Relaxed point defects in Ag2HgSiTe4 (I-42m)

Each is one defect in a periodic cell, named by the atoms that it adds and removes. Nearby atoms may have rearranged, and its site needn't be the most stable one. Unless it was free, the lattice is the bulk crystal's, which may come from another functional.

Mo in place of one Ag atom (Ag11Hg6MoSi6Te24, charge +3), loosely relaxed in r2SCAN+rVV10:
48
Lattice="3.1388 -9.4163 -6.2901 3.1388 9.4163 -6.2901 9.4163 -3.1388 6.2901" pbc="T T T"
Ag 6.295 -3.182 -9.393
Mo 6.251 3.116 -9.406
Te 7.605 1.505 -7.865
Te 4.912 4.733 -7.888
Te 4.813 -1.513 -7.825
Te 11.085 -1.38 -7.82
Te 7.661 -4.874 -7.746
Hg 9.38 -3.124 -6.304
Si 6.142 -0.036 -6.26
Si 6.303 -6.366 -6.227
Te 11.253 -4.731 -4.817
Te 7.592 -1.466 -4.774
Te 7.792 -7.714 -4.714
Te 4.701 -4.958 -4.671
Te 14.125 -1.37 -4.729
Te 11.012 1.364 -4.749
Te 4.818 1.479 -4.74
Te 7.748 4.845 -4.695
Te 4.932 7.587 -4.692
Ag 9.56 -6.193 -3.267
Ag 6.261 -9.342 -3.182
Ag 12.519 3.019 -3.212
Ag 6.182 -3.169 -3.101
Ag 12.65 -3.103 -3.104
Ag 9.273 -0.057 -3.136
Ag 3.14 0.038 -3.112
Ag 6.245 3.183 -3.113
Ag 9.442 6.303 -3.03
Te 10.831 -8.005 -1.575
Te 8.039 -4.583 -1.633
Te 10.779 -1.755 -1.613
Te 7.993 1.766 -1.553
Te 10.931 4.539 -1.555
Te 4.592 -1.643 -1.512
Te 1.688 1.776 -1.549
Hg 0.308 -0.218 -0.171
Hg 12.276 -6.119 -0.113
Si 9.379 -9.353 -0.006
Si 9.389 -3.153 -0.012
Si 3.269 -3.148 0.003
Hg 6.399 0.019 0.013
Si 9.46 3.144 -0.016
Hg 6.434 -6.075 0.106
Hg 12.382 -0.157 0.053
Te 7.976 -1.752 1.543
Te 10.896 1.733 1.517
Te 10.79 -4.514 1.62
Ag 9.407 0.027 3.05

Mo in place of one Ag atom (Ag11Hg6MoSi6Te24, charge +1, atomic moments summing to 1.6 μB), loosely relaxed in r2SCAN+rVV10:
48
Lattice="3.1388 -9.4163 -6.2901 3.1388 9.4163 -6.2901 9.4163 -3.1388 6.2901" pbc="T T T"
Ag 6.285 -3.125 -9.404
Mo 6.275 3.044 -9.412
Te 11.08 -1.421 -7.875
Te 4.894 4.729 -7.944
Te 7.658 -4.845 -7.774
Te 4.838 -1.441 -7.803
Te 7.702 1.476 -7.826
Si 6.251 -6.319 -6.268
Hg 9.403 -3.126 -6.3
Si 6.221 -0.009 -6.235
Te 7.736 -7.692 -4.753
Te 11.211 -4.779 -4.782
Te 14.086 -1.421 -4.757
Te 11.084 1.349 -4.782
Te 4.727 -4.903 -4.657
Te 7.647 -1.464 -4.737
Te 4.842 1.453 -4.719
Te 7.727 4.842 -4.72
Te 4.88 7.643 -4.749
Ag 6.259 -9.374 -3.192
Ag 9.464 -6.199 -3.219
Ag 12.535 3.038 -3.212
Ag 6.201 -3.148 -3.089
Ag 12.61 -3.099 -3.11
Ag 3.128 -0.001 -3.141
Ag 9.363 -0.038 -3.134
Ag 6.252 3.18 -3.102
Ag 9.443 6.286 -3.105
Te 10.821 -7.957 -1.563
Te 8.002 -4.559 -1.572
Te 1.695 1.739 -1.567
Te 8 1.743 -1.554
Te 10.9 4.531 -1.578
Te 4.554 -1.671 -1.5
Te 10.818 -1.729 -1.546
Si 9.401 -9.402 -0.058
Hg 0.11 -0.09 -0.068
Hg 12.481 -6.236 -0.005
Si 3.191 -3.18 0.004
Si 9.4 -3.143 0.005
Hg 6.345 0.018 0.002
Hg 12.505 -0.048 0.017
Si 9.448 3.149 -0.011
Hg 6.349 -6.202 0.053
Te 7.995 -1.711 1.546
Te 10.88 1.74 1.527
Te 10.811 -4.552 1.571
Ag 9.404 0.052 3.119

Mo in place of one Ag atom (Ag11Hg6MoSi6Te24, charge -1, atomic moments summing to 1.6 μB), relaxed in r2SCAN+rVV10:
48
Lattice="3.1388 -9.4163 -6.2901 3.1388 9.4163 -6.2901 9.4163 -3.1388 6.2901" pbc="T T T"
Ag 6.277 -3.126 -9.389
Te 4.953 4.706 -8.056
Te 7.611 1.596 -8.012
Te 11.063 -1.42 -7.856
Te 7.691 -4.867 -7.82
Te 4.828 -1.469 -7.778
Si 6.263 -6.292 -6.282
Hg 9.412 -3.164 -6.266
Si 6.305 -0.006 -6.291
Si 12.549 -0.035 -6.289
Hg 9.384 3.095 -6.288
Hg 3.21 3.241 -6.293
Te 7.727 -7.715 -4.776
Te 11.154 -4.849 -4.761
Te 11.102 1.344 -4.773
Te 4.861 1.433 -4.784
Te 7.699 4.859 -4.777
Te 4.867 -4.782 -4.66
Te 7.703 -1.49 -4.743
Te 13.981 -1.511 -4.689
Te 4.838 7.668 -4.75
Mo 3.151 -6.287 -3.321
Ag 6.238 -9.378 -3.175
Ag 9.425 -6.27 -3.16
Ag 6.262 3.147 -3.168
Ag 12.516 3.057 -3.175
Ag 9.399 -0.071 -3.13
Ag 3.16 0.046 -3.142
Ag 9.392 6.268 -3.116
Ag 12.513 -3.183 -3.031
Ag 6.315 -3.085 -2.989
Te 1.68 1.732 -1.553
Te 8.019 1.745 -1.584
Te 10.824 -8.001 -1.52
Te 8.019 -4.59 -1.502
Te 10.847 -1.695 -1.467
Te 4.565 -1.635 -1.51
Te 10.876 4.552 -1.547
Hg 12.486 -6.266 0.036
Si 3.148 -3.153 -0.032
Si 9.424 -3.141 0.027
Hg 0.059 -0.028 0.022
Hg 6.369 0.031 -0.022
Si 9.43 3.147 0.002
Te 10.837 1.758 1.544
Te 10.818 -4.544 1.608
Te 7.982 -1.725 1.554
Ag 9.4 0.032 3.125

Mo in place of one Ag atom (Ag11Hg6MoSi6Te24, charge -3), loosely relaxed in r2SCAN+rVV10:
48
Lattice="3.1388 -9.4163 -6.2901 3.1388 9.4163 -6.2901 9.4163 -3.1388 6.2901" pbc="T T T"
Ag 6.273 -3.126 -9.396
Te 4.998 4.727 -8.307
Te 7.73 1.643 -7.989
Te 7.68 -4.904 -7.869
Te 11.002 -1.461 -7.853
Te 4.911 -1.377 -7.823
Si 6.231 6.219 -6.39
Si 6.226 -6.312 -6.343
Hg 9.377 -3.208 -6.285
Si 12.558 -0.109 -6.273
Si 6.385 0.042 -6.301
Hg 3.324 3.525 -6.3
Hg 15.623 -3.201 -6.161
Hg 9.41 3.126 -6.181
Te 4.841 1.45 -4.87
Te 7.69 -7.719 -4.818
Te 11.088 1.264 -4.771
Te 7.657 4.876 -4.786
Te 4.831 7.64 -4.778
Te 11.098 -4.866 -4.74
Te 4.848 -4.806 -4.728
Te 7.705 -1.533 -4.737
Te 14.035 -1.482 -4.566
Mo 3.258 -6.305 -3.33
Ag 12.455 3.086 -3.27
Ag 6.221 -9.402 -3.2
Ag 3.176 0.082 -3.173
Ag 6.25 3.088 -3.211
Ag 9.405 -6.359 -3.136
Ag 9.43 -0.185 -3.093
Ag 9.358 6.253 -3.09
Ag 12.456 -3.171 -3.026
Ag 6.278 -3.118 -2.993
Te 8.035 1.726 -1.62
Te 10.83 4.495 -1.55
Te 10.819 -8.053 -1.479
Te 8.01 -4.62 -1.514
Te 4.539 -1.643 -1.522
Te 1.622 1.664 -1.528
Te 10.904 -1.669 -1.348
Hg 6.355 0.041 -0.055
Hg 12.523 -6.211 -0.026
Si 9.397 -3.143 0.006
Si 9.376 3.138 0.018
Te 7.925 -1.754 1.532
Te 10.786 -4.511 1.594
Te 10.737 1.788 1.609
Ag 9.366 -0.036 3.127

Mo in place of one Ag atom (Ag11Hg6MoSi6Te24, charge -2, atomic moments summing to 0.7 μB), loosely relaxed in r2SCAN+rVV10:
48
Lattice="3.1388 -9.4163 -6.2901 3.1388 9.4163 -6.2901 9.4163 -3.1388 6.2901" pbc="T T T"
Hg 6.235 -0.005 -12.472
Ag 6.286 -3.124 -9.41
Te 4.982 4.737 -8.255
Te 7.689 -4.906 -7.884
Te 7.696 1.554 -7.935
Te 11.014 -1.45 -7.847
Te 4.881 -1.404 -7.829
Si 6.243 -6.313 -6.35
Hg 9.372 -3.209 -6.293
Si 12.555 -0.106 -6.259
Si 6.328 0.001 -6.273
Hg 3.285 3.47 -6.307
Hg 9.416 3.146 -6.231
Te 4.836 1.454 -4.853
Te 7.695 -7.711 -4.801
Te 4.828 -4.806 -4.77
Te 11.062 1.293 -4.787
Te 7.683 4.876 -4.785
Te 4.839 7.644 -4.798
Te 11.103 -4.858 -4.748
Te 7.694 -1.536 -4.736
Te 14.067 -1.454 -4.527
Mo 3.288 -6.289 -3.265
Ag 12.437 3.069 -3.25
Ag 6.218 -9.403 -3.201
Ag 3.177 0.052 -3.189
Ag 6.285 3.093 -3.209
Ag 9.426 -6.348 -3.131
Ag 12.465 -3.16 -3.053
Ag 9.419 -0.159 -3.105
Ag 9.373 6.255 -3.077
Ag 6.25 -3.147 -3.024
Te 1.656 1.672 -1.556
Te 8.024 1.714 -1.593
Te 10.83 -8.049 -1.481
Te 8.013 -4.603 -1.532
Te 4.547 -1.653 -1.531
Te 10.853 4.518 -1.527
Te 10.888 -1.681 -1.382
Si 3.109 -3.198 -0.088
Hg 12.48 -6.183 -0.047
Si 9.396 -3.136 0.009
Hg 6.333 0.031 -0.041
Si 9.385 3.143 0.014
Te 7.93 -1.744 1.541
Te 10.776 -4.531 1.602
Te 10.761 1.781 1.592
Ag 9.375 -0.023 3.127

Mo in place of one Ag atom (Ag11Hg6MoSi6Te24, atomic moments summing to 2.3 μB), loosely relaxed in r2SCAN+rVV10:
48
Lattice="3.1388 -9.4163 -6.2901 3.1388 9.4163 -6.2901 9.4163 -3.1388 6.2901" pbc="T T T"
Ag 6.271 -3.131 -9.413
Te 4.923 4.695 -8.014
Te 11.044 -1.424 -7.886
Te 7.629 1.533 -7.884
Te 7.667 -4.868 -7.821
Te 4.823 -1.47 -7.802
Si 6.245 -6.297 -6.286
Hg 9.401 -3.165 -6.308
Si 6.244 -0.031 -6.269
Si 12.529 -0.044 -6.321
Hg 3.157 3.154 -6.305
Te 7.715 -7.702 -4.776
Te 11.167 -4.831 -4.782
Te 7.689 -1.469 -4.76
Te 11.081 1.349 -4.796
Te 4.844 1.428 -4.752
Te 4.861 7.651 -4.755
Te 4.828 -4.805 -4.68
Te 13.999 -1.5 -4.72
Te 7.708 4.861 -4.745
Mo 3.157 -6.332 -3.259
Ag 6.217 -9.351 -3.183
Ag 9.436 -6.248 -3.197
Ag 12.528 3.032 -3.204
Ag 12.536 -3.161 -3.065
Ag 9.386 -0.053 -3.137
Ag 3.128 0.015 -3.145
Ag 6.257 3.154 -3.149
Ag 9.42 6.278 -3.101
Ag 6.276 -3.092 -3.044
Te 10.8 -8.003 -1.55
Te 1.674 1.729 -1.561
Te 7.999 1.731 -1.576
Te 10.883 4.522 -1.569
Te 8 -4.586 -1.545
Te 4.549 -1.662 -1.508
Te 10.821 -1.721 -1.506
Hg 6.278 -6.25 0.024
Hg 12.466 -6.283 -0.009
Si 3.152 -3.176 -0.03
Si 9.399 -3.154 0.014
Hg 0.065 -0.065 -0.024
Hg 6.337 0.017 -0.016
Si 9.427 3.134 -0.014
Te 7.98 -1.723 1.545
Te 10.858 1.733 1.521
Te 10.811 -4.562 1.574
Ag 9.4 0.038 3.114

Mo in place of one Ag atom (Ag11Hg6MoSi6Te24, charge +2, atomic moments summing to 0.9 μB), loosely relaxed in r2SCAN+rVV10:
48
Lattice="3.1388 -9.4163 -6.2901 3.1388 9.4163 -6.2901 9.4163 -3.1388 6.2901" pbc="T T T"
Ag 6.285 -3.16 -9.401
Mo 6.258 3.109 -9.421
Te 7.646 1.459 -7.892
Te 4.869 4.756 -7.92
Te 7.653 -4.865 -7.757
Te 4.82 -1.49 -7.806
Te 11.094 -1.395 -7.817
Hg 9.387 -3.136 -6.294
Si 6.183 -0.022 -6.256
Si 6.272 -6.342 -6.234
Te 11.236 -4.763 -4.785
Te 7.63 -1.45 -4.758
Te 11.036 1.37 -4.766
Te 7.767 -7.701 -4.734
Te 4.729 -4.902 -4.661
Te 14.105 -1.41 -4.741
Te 4.828 1.458 -4.734
Te 7.743 4.836 -4.702
Te 4.933 7.593 -4.703
Ag 6.284 -9.364 -3.181
Ag 9.5 -6.185 -3.235
Ag 12.509 3.047 -3.212
Ag 6.198 -3.141 -3.096
Ag 12.643 -3.103 -3.105
Ag 3.137 0.022 -3.124
Ag 9.32 -0.043 -3.126
Ag 6.241 3.171 -3.111
Ag 9.435 6.307 -3.064
Te 10.815 -7.982 -1.577
Te 8.011 -4.559 -1.599
Te 10.798 -1.747 -1.585
Te 1.689 1.755 -1.554
Te 10.905 4.549 -1.556
Te 4.568 -1.657 -1.505
Te 7.996 1.758 -1.548
Hg 0.273 -0.214 -0.153
Hg 12.341 -6.165 -0.065
Si 9.402 -9.371 -0.01
Si 3.237 -3.179 -0.002
Si 9.389 -3.14 -0.002
Hg 12.468 -0.105 0.004
Hg 6.364 0.016 0.008
Si 9.454 3.141 -0.001
Hg 6.375 -6.148 0.06
Te 7.982 -1.724 1.549
Te 10.902 1.72 1.511
Te 10.789 -4.519 1.605
Ag 9.413 0.041 3.085
